Relaxed surfaces of PrTh5H3Se10 (P21/m)

Miller indices refer to the conventional cell with roughly a = 15.6 Å, b = 4.2 Å, c = 15.6 Å, beta = 120.0°. A slab's termination, or an adsorbate's site, needn't be the most stable one. Unless it was free, the lattice is the bulk crystal's, which may come from another functional.

A (001) slab (6 H, 2 Pr, 20 Se and 10 Th atoms), relaxed in r2SCAN:
38
Lattice="4.2069 0 0 0 15.5701 0 0 0 29.2325" pbc="T T F"
Se 1.052 12.128 7.602
Se 1.052 8.75 8.795
Th 3.155 11.208 9.165
Se 1.052 5.124 9.613
Se 1.052 1.499 10.182
Th 3.155 7.221 10.152
Se 3.155 14.032 10.178
H 3.155 9.389 10.935
Th 3.155 3.268 11.06
Se 1.052 11.426 11.529
H 3.155 5.582 11.725
Th 1.052 14.575 12.045
Se 1.052 7.779 12.443
Se 3.155 0.993 13.083
Se 1.052 3.984 13.149
Th 3.155 10.033 13.157
Se 3.155 13.001 13.938
Pr 3.155 6.021 14.062
H 1.052 14.965 14.533
H 3.155 8.322 14.699
Pr 1.052 1.697 15.17
Se 1.052 10.287 15.295
Se 3.155 3.734 16.084
Se 1.052 6.725 16.15
Th 1.052 13.255 16.076
Se 3.155 15.509 16.79
Th 3.155 8.713 17.188
H 1.052 2.136 17.508
Se 3.155 11.862 17.703
Th 1.052 4.45 18.173
H 1.052 13.899 18.297
Th 1.052 0.497 19.08
Se 3.155 6.219 19.05
Se 1.052 9.256 19.054
Se 3.155 2.594 19.619
Th 1.052 12.079 20.068
Se 3.155 14.538 20.438
Se 3.155 11.16 21.63

A (10-1) slab (6 H, 2 Pr, 20 Se and 10 Th atoms), relaxed in r2SCAN:
38
Lattice="4.2069 0 0 0 15.538 0 0 0 29.2072" pbc="T T F"
Se 1.052 12.187 7.625
Se 1.052 8.797 8.745
Th 3.155 11.111 9.101
Se 1.052 5.008 9.594
Pr 3.155 7.235 10.108
Se 1.052 1.472 10.23
Se 3.155 14.012 10.184
Th 3.155 3.326 10.952
H 3.155 9.424 10.953
Se 1.052 11.412 11.511
H 3.155 5.566 11.816
Th 1.052 14.518 12.004
Se 1.052 7.763 12.506
Se 3.155 1.083 13.123
Th 3.155 10.061 13.121
Se 1.052 4.044 13.168
Se 3.155 13.032 13.924
Th 3.155 6.061 14.043
H 1.052 15.056 14.543
H 3.155 8.287 14.665
Th 1.052 1.743 15.165
Se 1.052 10.311 15.284
Se 3.155 3.761 16.039
Se 1.052 6.721 16.084
Th 1.052 13.282 16.086
Se 3.155 0.042 16.701
Th 3.155 8.824 17.203
H 1.052 2.238 17.391
Se 3.155 11.93 17.696
Th 1.052 4.478 18.255
H 1.052 13.919 18.254
Se 3.155 6.332 18.977
Se 1.052 9.331 19.024
Pr 1.052 0.569 19.099
Se 3.155 2.796 19.613
Th 1.052 12.231 20.106
Se 3.155 14.545 20.462
Se 3.155 11.155 21.582

A (100) slab (6 H, 2 Pr, 20 Se and 10 Th atoms), relaxed in r2SCAN:
38
Lattice="4.2069 0 0 0 15.6052 0 0 0 29.2128" pbc="T T F"
Se 3.155 12.145 7.6
Se 3.155 8.744 8.784
Th 1.052 11.269 9.199
Se 3.155 5.122 9.63
Th 1.052 7.275 10.142
Se 3.155 1.533 10.221
Se 1.052 14.134 10.164
H 1.052 9.397 10.884
Th 1.052 3.298 11.002
Se 3.155 11.49 11.462
H 1.052 5.609 11.782
Th 3.155 14.486 12.068
Se 3.155 7.732 12.456
Se 1.052 1.092 13.126
Pr 1.052 10.112 13.148
Se 3.155 4.062 13.174
Se 1.052 13.107 13.88
Th 1.052 6.098 14.063
H 3.155 15.179 14.503
H 1.052 8.261 14.71
Th 3.155 1.736 15.15
Se 3.155 10.332 15.333
Se 1.052 3.773 16.038
Se 3.155 6.743 16.087
Pr 3.155 13.328 16.065
Se 1.052 0.103 16.756
Th 1.052 8.954 17.145
H 3.155 2.226 17.431
Se 1.052 11.95 17.751
Th 3.155 4.536 18.21
H 3.155 14.043 18.329
Se 1.052 6.302 18.991
Se 3.155 9.305 19.049
Th 3.155 0.56 19.071
Se 1.052 2.712 19.583
Th 3.155 12.171 20.013
Se 1.052 14.696 20.429
Se 1.052 11.295 21.613

A (112) slab (24 H, 8 Pr, 80 Se and 40 Th atoms), relaxed in r2SCAN:
152
Lattice="16.1284 0 0 -5.3859 16.891 0 0 0 29.2995" pbc="T T F"
Se 4.489 2.564 7.134
Se 7.468 7.021 8.104
Se 0.06 1.424 8.331
Se 9.036 3.775 8.261
H 8.203 1.102 8.601
Se 12.682 2.718 8.572
Se 10.469 14.574 8.743
Th 2.754 1.123 8.852
H 6.524 16.869 8.87
Th 6.514 2.507 9.04
Se -1.983 13.18 9.019
Se -0.009 16.504 9.282
Pr 9.155 12.069 9.358
Th 10.247 1.365 9.47
Th -2.758 10.555 9.691
Th 8.666 16.888 9.685
Se 6.79 10.364 9.762
H 2.463 12.427 9.806
Se 3.446 15.083 9.812
H 11.57 11.958 9.898
Se 7.112 14.036 9.935
Th 9.259 6.111 10.042
Th 5.624 7.71 10.118
Se -2.054 7.744 10.162
Se 10.533 9.021 10.155
Th 0.796 13.779 10.254
Se 3.244 6.111 10.526
Th 13.39 4.601 10.609
Se 0.016 10.728 10.563
Pr 4.656 12.424 10.636
Se 3.39 9.617 10.732
Se 4.182 2.66 10.911
H 11.588 6.285 10.939
H 7.829 7.666 10.906
Se 6.843 4.861 11.09
Th -4.156 13.986 11.219
Se -3.152 16.639 11.212
Th 1.022 7.965 11.432
Se 7.82 1.355 11.503
Se 10.646 3.575 11.46
Se -0.048 5.273 11.579
Se 14.319 2.222 11.743
Se 11.472 0.046 11.799
H 1.302 15.43 11.775
Se 9.728 15.779 12.099
Se 9.53 12.226 12.169
H 5.108 14.133 12.191
Th 4.971 0.152 12.284
Pr 8.288 9.465 12.337
Se -3.184 10.979 12.414
Th 12.106 8.045 12.538
Se -1.133 13.977 12.479
Th 3.508 15.683 12.655
Se 2.375 12.713 12.839
H 1.351 9.758 12.932
Th 7.396 14.344 12.929
Se 5.754 7.838 13.024
Th 4.433 5.018 13.07
H 10.507 9.569 13.208
Se 6.103 11.516 13.201
Se 9.449 6.608 13.301
Th 8.375 3.652 13.416
Se 12.995 5.362 13.525
Th -0.302 11.253 13.464
Se -1.128 8.351 13.723
Pr 3.598 9.94 13.746
Th 12.315 2.254 13.802
Se 2.136 3.563 13.873
Se 2.342 7.139 13.915
H 6.759 5.179 13.976
Se 5.781 2.446 14.23
Se -4.165 14.064 14.155
Se 3.075 0.232 14.432
H 10.506 3.929 14.366
Th -0.132 5.36 14.517
Se 9.502 1.113 14.632
Se 1.241 15.778 14.668
Th 10.875 11.531 14.783
H 0.236 12.962 14.934
Se 7.667 16.659 14.868
Se 14.908 2.827 15.144
Se 4.961 14.445 15.07
H 3.984 11.712 15.323
Se 8.4 9.752 15.385
Se 8.606 13.328 15.426
Th -1.573 14.637 15.497
Pr 7.145 6.951 15.553
Se 11.871 8.54 15.577
Th 11.045 5.638 15.835
Se -2.252 11.529 15.775
Th 2.368 13.239 15.884
Se 1.293 10.283 15.998
Se 4.639 5.375 16.098
H 0.235 7.322 16.092
Th 6.31 11.873 16.23
Se 4.988 9.053 16.275
Th 3.347 2.547 16.371
H 9.391 7.133 16.368
Se 8.368 4.178 16.461
Th 7.235 1.208 16.645
Se 11.875 2.914 16.82
Th -1.364 8.847 16.761
Se 13.926 5.912 16.886
Pr 2.454 7.426 16.962
Th 5.772 16.739 17.016
H 5.634 2.758 17.109
Se 1.213 4.665 17.131
Se 1.015 1.112 17.201
H 9.44 1.461 17.524
Se -0.729 16.845 17.5
Se -3.576 14.669 17.557
Se 10.79 11.618 17.721
Se 0.096 13.316 17.839
Se 2.923 15.536 17.796
Th 9.721 8.926 17.868
Se 13.894 0.252 18.087
Th 14.899 2.905 18.081
Se 3.9 12.03 18.209
H 2.914 9.225 18.394
H -0.846 10.606 18.361
Se 6.561 14.231 18.388
Se 7.352 7.274 18.567
Pr 6.086 4.467 18.664
Se 10.727 6.163 18.736
Th -2.648 12.29 18.69
Se 7.498 10.78 18.774
Th 9.947 3.112 19.045
Se 0.21 7.87 19.144
Se 12.797 9.147 19.138
Th 5.118 9.181 19.182
Th 1.484 10.78 19.258
Se 3.631 2.855 19.365
H -0.827 4.933 19.401
Se 7.297 1.808 19.488
H 8.28 4.464 19.493
Se 3.953 6.527 19.538
Th 2.077 0.003 19.614
Th 13.501 6.336 19.608
Th 0.496 15.526 19.829
Pr 1.588 4.822 19.941
Se 10.751 0.387 20.017
Se 12.726 3.711 20.28
Th 4.228 14.384 20.259
H 4.219 0.022 20.429
Th 7.988 15.768 20.448
Se 0.273 2.317 20.557
Se -1.939 14.173 20.728
H 2.539 15.789 20.699
Se 1.706 13.116 21.038
Se 10.682 15.467 20.969
Se 3.275 9.87 21.196
Se 6.253 14.327 22.166

A (31-1) slab (24 H, 8 Pr, 80 Se and 40 Th atoms), relaxed in r2SCAN with the first 64 atoms held:
152
Lattice="16.1623 0 0 -5.3128 16.8521 0 0 0 29.29" pbc="T T F"
Se 2.721 4.859 12.018
H 7.361 6.434 11.992
Se 2.984 8.385 12
Th 12.905 3.565 12.284
Se -0.516 9.522 12.324
Th 4.176 11.095 12.282
Se 13.585 6.536 12.543
Th 8.959 4.859 12.641
Pr 0.279 12.437 12.586
Se 9.957 7.852 12.776
H 10.979 10.799 12.937
Th 5.043 6.177 12.969
Se 6.656 12.679 12.979
Se 6.384 9.065 13.068
H 2.06 10.944 13.11
Th 7.997 15.566 13.078
Se 3.082 13.891 13.271
Th 9.393 0.032 13.406
Pr 12.761 9.306 13.461
Se -0.546 15.208 13.503
Se -2.606 12.222 13.723
Th 5.447 1.326 13.762
Th 8.864 10.648 13.765
Se 15.631 0.032 14.028
Se 10.056 13.359 14.047
H 5.678 15.309 14.054
Se 11.958 1.266 14.338
Se 0.524 6.441 14.296
H 1.996 16.632 14.3
Se 14.746 3.454 14.475
Se 8.289 2.563 14.598
Th -3.456 15.061 14.597
Se 11.158 4.773 14.692
Th 1.428 9.128 14.693
Se 4.701 3.883 14.815
Se 2.761 0.896 14.994
Se 7.49 6.071 14.952
H 12.139 7.557 14.99
H 8.456 8.88 15.236
Se 4.079 10.83 15.243
Se 3.816 7.305 15.262
Th 14 6.011 15.527
Th 5.271 13.541 15.525
Se 0.579 11.967 15.567
Se -1.482 8.981 15.786
Pr 1.374 14.883 15.829
Th 10.054 7.305 15.884
Se 11.052 10.297 16.019
Th 6.138 8.623 16.212
H -4.088 13.245 16.18
Se 7.751 15.124 16.222
Th 14.405 1.159 16.321
Se 7.479 11.51 16.311
H 3.155 13.39 16.353
Se 4.177 16.337 16.514
Th 10.488 2.478 16.649
Se 5.862 0.801 16.747
Pr -2.307 11.752 16.704
Th 6.542 3.772 17.006
Th 9.959 13.093 17.008
Se -1.511 14.667 16.966
H 12.086 0.902 17.297
Se 0.563 2.477 17.271
Se 11.151 15.804 17.29
Se 13.737 1.752 7.269
Se 5.041 13.505 8.049
Se 1.575 2.59 8.138
Se 3.678 16.827 8.272
Th -0.904 3.893 8.423
Se 5.175 0.931 8.582
H 9.76 2.628 8.634
Se 1.899 6.075 8.711
H 5.951 3.666 8.828
Se -1.623 7.086 8.993
Th 11.583 1.337 9.058
Th 3.217 8.488 9.263
Th 7.677 2.315 9.448
Se 12.429 4.14 9.393
Th 3.805 3.557 9.641
Pr -0.955 9.966 9.599
H 9.818 8.193 9.744
Se 5.622 10.175 9.715
Se 8.914 5.493 9.768
Se 5.316 6.596 9.811
H 0.989 8.57 9.862
Th 3.215 14.478 10.002
Se 2.073 11.499 10.111
Se -1.685 12.859 10.101
Th 6.86 12.92 10.055
Pr 11.626 6.852 10.283
Se 12.431 9.86 10.482
Th 7.78 8.096 10.56
Se 9.25 14.392 10.606
Th -0.933 15.836 10.597
H 0.922 14.297 10.745
Se 8.999 10.902 10.813
H 4.673 12.841 10.867
Se 13.587 0.986 11.134
Se 5.668 15.628 11.072
Se -0.49 3.868 11.152
Se 7.18 0.085 11.418
Th 0.351 6.614 11.366
Th 11.614 12.551 11.434
Se 10.021 2.303 11.493
Se 3.446 1.438 11.661
Se -3.654 15.27 11.697
Se 6.333 3.609 11.766
H 11.098 5.109 11.83
H 8.349 2.227 17.46
Se 13.114 3.728 17.524
Se -0.161 5.898 17.629
Se 1.626 8.918 17.593
Se 9.426 5.034 17.797
Th 2.934 0.723 17.924
Se 12.268 7.252 17.872
Th 2.52 11.638 17.856
Se 3.775 3.468 18.137
Se 5.86 6.351 18.156
Se 8.467 8.56 18.218
H 9.462 11.348 18.423
H -2.95 9.892 18.545
Se 5.135 13.287 18.477
Th -1.095 8.353 18.692
Se 4.885 9.797 18.684
Th 6.354 16.093 18.73
Se 1.704 14.329 18.808
Pr 7.821 0.484 19.007
Se -0.343 11.33 19.189
Th 7.275 11.269 19.235
Se 12.061 12.69 19.179
Th 10.919 9.711 19.288
H -3.017 15.619 19.428
Se 14.131 0.741 19.479
Se 10.534 1.844 19.522
H 4.316 15.995 19.546
Th -0.52 3.78 19.649
Se 8.512 14.014 19.575
Pr -1.072 14.223 19.691
Th 11.77 5.022 19.842
Se 7.018 3.196 19.897
Th 10.918 15.7 20.027
Th 7.864 6 20.232
Se 4.908 0.25 20.297
H 13.496 3.671 20.462
Se 1.386 1.261 20.579
H 9.687 4.709 20.656
Se -1.89 6.406 20.708
Th 4.189 3.443 20.867
Se 10.457 7.362 21.018
Se 1.71 4.746 21.152
Se 9.094 10.684 21.241
Se 5.71 5.585 22.021

A (111) slab (18 H, 6 Pr, 60 Se and 30 Th atoms), relaxed in r2SCAN with the first 45 atoms held:
114
Lattice="16.1284 0 0 -6.4832 14.8051 0 0 0 27.9218" pbc="T T F"
H 10.491 8.99 11.84
Th -0.317 10.713 11.807
Se 14.158 1.511 11.932
Se 7.731 0.6 12.005
Se -4.202 13.66 11.99
Se 5.761 7.27 12.05
Pr 3.595 9.472 12.405
Se 4.912 14.197 12.544
Se 9.456 6.155 12.641
Se -1.122 7.96 12.713
Th 4.463 4.579 12.838
Th 10.854 11.181 12.941
H 0.254 12.708 12.88
Th -1.574 14.438 13.122
Se 12.976 5.003 13.163
Se 2.352 6.832 13.232
Se 8.598 13.125 13.152
Th 8.367 3.289 13.412
H 3.956 11.575 13.465
H 6.786 4.906 13.675
Th 2.375 13.192 13.729
Se 8.391 9.649 13.908
Th 12.317 2.043 14.019
Se 2.144 3.356 13.988
Se -2.234 11.478 13.977
Th -0.112 5.3 14.2
H 10.488 3.773 14.26
Th 6.279 11.902 14.302
Se 11.865 8.521 14.427
Se 1.287 10.326 14.499
Se 5.83 2.284 14.596
Pr 7.148 7.009 14.735
Se 9.495 1.076 15.136
Se 4.982 9.211 15.09
Se 3.067 0.165 15.209
Se -1.184 2.821 15.15
Th 11.06 5.768 15.333
H 0.251 7.491 15.3
H 9.394 7.314 15.54
Th -1.414 9.037 15.506
Se 6.578 14.64 15.631
Se 4.664 5.594 15.75
Se 10.829 11.985 15.689
Se 0.15 13.729 15.704
Pr 2.498 7.796 16.104
Se 7.286 5.293 7.496
Se 4.154 0.079 7.749
Se 6.679 9.061 8.321
Se 8.769 2.179 8.379
Se 12.634 1.098 8.921
H 4.473 13.148 8.925
Se -6.161 14.787 8.919
Pr 4.594 10.853 8.991
Se 10.369 7.526 9.131
Th 5.556 6.553 9.245
Th -3.931 13.082 9.341
H 1.462 14.48 9.29
Th 6.179 1.073 9.438
Se -1.853 6.428 9.446
Se 3.074 8.464 9.37
Th 9.15 4.937 9.596
Th 10.033 0.19 9.984
H 7.706 6.635 10.038
Se 3.211 5.028 10.143
Se 9.662 11.424 10.133
Th 13.381 3.708 10.394
H 11.67 5.263 10.404
Se -1.082 13.133 10.42
Th 7.887 13.835 10.477
Th 0.905 6.803 10.621
Se -3.072 10.218 10.661
Se 6.768 3.93 10.933
Pr 8.321 8.768 10.885
Se 2.35 11.855 11.002
Th 12.162 7.438 11.349
Se 4.175 1.792 11.421
H 1.218 9.036 11.446
Se 6.101 10.976 11.404
Se 10.601 2.788 11.48
Se -0.036 4.264 11.483
Se 3.926 12.446 16.237
Se 8.415 4.501 16.285
Se -2.214 6.254 16.291
Th 9.8 9.435 16.52
Th 3.155 2.753 16.609
H -0.877 11.185 16.697
Th -2.603 12.783 16.698
Se 11.983 3.221 16.811
Se 1.279 5.15 16.876
Se 7.514 11.372 17.048
Th 7.093 1.509 17.139
H 2.941 9.827 17.109
Th 1.489 11.506 17.525
Th 10.887 0.336 17.585
H 5.488 3.255 17.659
Se 7.484 7.961 17.69
Se -3.373 9.928 17.79
H 9.316 2.122 17.919
Th -1.062 3.769 17.856
Th 5.136 9.897 17.905
Se 0.161 8.758 18.02
Se 10.86 6.885 18.119
Se 4.621 0.456 18.249
Pr 6.11 5.527 18.239
Se 1.035 2.004 18.402
H -0.867 5.827 18.713
Se 1.852 14.255 18.708
Se 4.011 7.401 18.815
Th -2.422 7.314 18.896
Th 10.326 3.985 18.971
H 8.011 4.267 19.339
Se 3.299 11.131 19.642
Se 13.061 4.799 20.034
Se 11.244 1.613 20.075

A (210) slab (18 H, 6 Pr, 60 Se and 30 Th atoms), relaxed in r2SCAN with the first 44 atoms held:
114
Lattice="15.6052 0 0 -7.7706 15.8694 0 0 0 26.6521" pbc="T T F"
Se 1.106 6.216 11.377
Se 5.205 2.028 11.515
Pr 10.097 6.094 11.453
Pr -2.263 9.776 11.632
Se 2.629 13.842 11.57
Se 6.729 9.653 11.708
Se 9.004 1.282 11.982
Se 6.434 13.165 11.993
Th 1.773 9.022 12.103
Se 10.354 9.049 12.086
H 5.639 4.9 12.2
H -0.418 8.497 12.431
Se 12.721 0.499 12.471
Se -3.684 12.298 12.535
Th 3.238 4.227 12.621
H 9.453 4.129 12.682
Se -1.442 3.728 12.933
Th 8.907 11.64 12.947
Se 0.074 11.526 13.018
Th 7.294 3.502 13.074
Th -3.547 15.292 13.144
Se 4.06 7.246 13.213
Se 3.775 10.853 13.439
Th 11.382 2.808 13.508
Se 7.761 6.574 13.634
Th 0.54 14.598 13.578
Th -1.072 6.459 13.705
Se -6.328 14.372 13.719
Th 4.597 13.873 14.031
H -1.619 13.971 13.97
Se 11.518 5.802 14.117
Se 2.884 1.731 14.181
H 8.252 9.603 14.221
Th 6.061 9.077 14.549
H 2.195 13.2 14.452
Se -2.519 9.05 14.566
Se 6.601 0.949 14.671
Se 1.401 4.935 14.659
Se 1.106 8.446 14.944
Pr 10.097 8.324 15.02
Se 10.4 0.203 15.137
Se 5.205 4.258 15.082
Pr -2.263 12.006 15.199
Se 6.729 11.884 15.275
H -0.283 6.873 7.847
Se 0.978 3.945 8.01
Se -2.806 15.606 8.009
Se 6.819 8.143 8.323
Pr -2.369 7.786 8.395
Se 3.08 11.977 8.366
Se 10.533 6.879 8.486
Se 1.183 14.99 8.453
Se 13.626 1.11 8.726
H 5.484 2.418 8.716
Th 1.792 6.597 8.779
Se -3.589 10.333 8.766
H 9.355 1.766 9.192
Th 3.35 1.992 9.174
Th 9.132 9.206 9.44
Th 7.218 1.191 9.482
Se 4.051 4.934 9.636
Se 0.082 9.4 9.605
Th -3.563 13.205 9.683
Se 3.681 8.566 9.879
Th 0.743 12.429 9.934
Th 11.124 0.613 9.977
Se 9.251 12.089 9.993
Th -1.122 3.348 10.147
H -1.592 11.934 10.141
Se 7.779 4.416 10.301
Se 11.526 3.485 10.545
H 8.369 7.405 10.663
Th 4.52 11.419 10.661
Se -5.081 15.386 10.652
Th 6.13 6.814 10.787
Se -2.453 6.784 11.033
H 2.264 10.978 10.954
Se -1.22 14.6 11.114
Se 1.391 2.505 11.237
Se 6.443 15.595 15.415
Se 9.054 3.5 15.538
Se -5.318 11.315 15.619
H 5.57 7.121 15.698
Th 1.704 11.285 15.865
Se 12.915 2.714 16
Th 3.314 6.681 15.991
H -0.534 10.695 15.989
Se -3.691 14.614 16.107
Se 0.056 13.684 16.351
H 9.427 6.166 16.511
Th -6.648 14.752 16.505
Th 4.481 1.618 16.675
Th 7.092 5.671 16.718
Se -1.416 6.01 16.659
Se 4.153 9.534 16.773
Th 11.398 4.895 16.969
Se 7.752 8.699 17.047
Se 3.783 13.166 17.016
Th 8.387 1.04 17.17
Th -1.298 8.894 17.213
Th 12.255 0.238 17.478
H 6.251 0.464 17.461
Se 1.979 1.12 17.926
Se 11.424 7.767 17.887
Th 6.042 11.503 17.873
H 2.35 15.682 17.936
Se 6.651 3.11 18.199
Se -2.699 11.221 18.166
Se 4.755 6.123 18.286
Se 1.016 9.957 18.329
Pr 10.203 10.314 18.257
Se 10.64 2.494 18.644
Se 6.857 14.155 18.642
H 8.117 11.226 18.805

A (21-3) slab (24 H, 8 Pr, 80 Se and 40 Th atoms), relaxed in r2SCAN with the first 64 atoms held:
152
Lattice="16.0974 0 0 -5.2662 16.8963 0 0 0 29.7386" pbc="T T F"
Se 4.358 8.511 12.248
H 8.964 10.148 12.186
Se 4.637 12.048 12.225
Se 1.138 13.233 12.52
Th 5.841 14.776 12.494
Th -1.663 7.146 12.587
Se -0.922 10.253 12.728
Th 1.948 16.133 12.793
Pr 10.59 8.511 12.864
Se 11.642 11.565 12.94
Th 6.731 9.798 13.204
H -3.433 14.441 13.16
Se 8.305 16.347 13.205
Th 14.863 2.389 13.287
Se 8.023 12.737 13.286
H 3.664 14.643 13.33
Se 9.952 0.622 13.551
Pr 11.004 3.677 13.627
Th -1.717 12.951 13.698
Se 6.419 1.934 13.763
Th 7.16 5.041 13.904
Th 10.488 14.307 13.997
Se -0.907 15.851 13.971
Se 1.139 3.676 14.243
Se 0.861 0.14 14.266
H 12.63 2.04 14.305
Se 2.133 10.139 14.505
H 8.853 3.352 14.599
Se 13.627 4.879 14.561
Se 0.301 7.116 14.669
Th 3.428 1.882 14.814
Se 9.864 6.216 14.832
Se 12.83 8.409 14.907
Th 3.168 12.743 14.924
Se 6.295 7.509 15.07
H -2.257 11.273 15.139
Se 4.464 4.486 15.234
Se 9.067 9.746 15.177
H 10.063 12.585 15.433
Se 5.458 10.949 15.496
Se 5.736 14.485 15.472
Th 12.206 0.318 15.741
Th -0.564 9.584 15.835
Se 2.237 15.67 15.767
Th 8.313 1.674 16.041
Se 0.178 12.691 15.976
Pr 11.69 10.948 16.112
Se -3.356 14.003 16.187
H -2.334 16.878 16.408
Se 14.671 1.888 16.453
Th -0.135 4.827 16.535
Th 7.83 12.236 16.451
Se 9.122 15.174 16.533
H 10.03 0.184 16.578
Se 11.052 3.06 16.799
Pr 12.104 6.114 16.875
Th -0.618 15.388 16.945
Se 7.518 4.372 17.01
Se 5.459 1.392 17.219
Th 8.26 7.479 17.152
Th -4.51 16.745 17.245
Se 1.96 2.577 17.514
Se 2.238 6.114 17.49
H 13.73 4.477 17.553
Se -0.618 5.425 7.53
H 0.315 14.243 7.618
Se 12.061 0.351 8.187
Se 10.923 3.921 8.375
Se 3.143 6.124 8.434
H 2.844 13.041 8.366
Th 0.796 7.645 8.653
Se 6.754 4.832 8.801
Se 3.423 9.665 8.962
Se -0.031 10.791 9.236
Th 13.457 4.846 9.389
Th 4.666 12.242 9.424
Th 0.909 13.635 9.529
Se -2.074 7.784 9.607
Pr 9.333 5.86 9.76
Th 5.229 7.238 9.93
Se 10.61 9.229 9.91
Se 6.893 10.253 9.938
Se 7.193 13.846 9.937
H 11.5 11.863 10.021
Pr 10.2 1.297 10.166
Th 8.483 16.605 10.236
H 2.569 12.152 10.261
Se 3.65 15.163 10.415
Se 0.046 16.476 10.439
Th -2.862 10.49 10.499
Th 9.367 11.755 10.743
Se 0.09 1.155 10.805
Th 6.049 2.672 10.796
Se -1.977 13.487 10.752
Se 10.626 14.558 11.026
H 6.333 16.499 11.083
H 7.724 1.005 11.202
Se 12.664 2.397 11.265
Se -0.706 4.634 11.429
Se 1.115 7.579 11.389
Se 8.753 3.682 11.616
Se 11.733 5.942 11.642
Th 2.006 10.297 11.625
Th -2.934 16.224 11.639
Se 3.345 2.011 11.902
Se 5.038 5.039 11.912
Se 7.864 7.304 11.888
H 12.778 8.846 11.985
H 9.916 5.779 17.753
Se 1.559 9.587 17.827
Se 3.252 12.614 17.837
Se -1.268 7.321 17.851
Th 4.591 4.328 18.114
Se 10.961 8.683 18.096
Se -2.157 10.943 18.123
Th 4.264 15.297 18.099
Se 5.482 7.046 18.349
Se 7.302 9.991 18.309
Se 10.03 12.228 18.473
H -1.127 13.62 18.536
Se 12.067 0.067 18.713
H 11.095 15.022 18.656
Th 0.547 11.953 18.943
Se 6.507 13.47 18.934
Se 8.573 1.138 18.987
Th 13.327 2.87 18.996
Th 9.459 4.135 19.24
Se 1.285 15.046 19.3
Se -2.319 16.359 19.323
H 4.027 2.473 19.478
Th 8.945 14.916 19.503
Pr -3.603 13.329 19.573
H 11.194 2.762 19.718
Se 15.501 0.779 19.802
Se -0.297 4.372 19.8
Se 12.084 5.396 19.828
Th 1.368 7.387 19.809
Pr 13.361 8.765 19.979
Se 8.671 6.842 20.131
Th 5.687 0.99 20.209
Th 1.931 2.383 20.315
Th 9.237 9.779 20.35
Se 6.627 3.834 20.502
Se 3.173 4.96 20.776
Se -0.157 9.793 20.937
Th 5.801 6.98 21.086
Se 3.454 8.501 21.305
H 3.752 1.584 21.373
Se 11.771 10.704 21.364
Se 10.633 14.274 21.551
H 6.282 0.382 22.12
Se 7.214 9.2 22.208
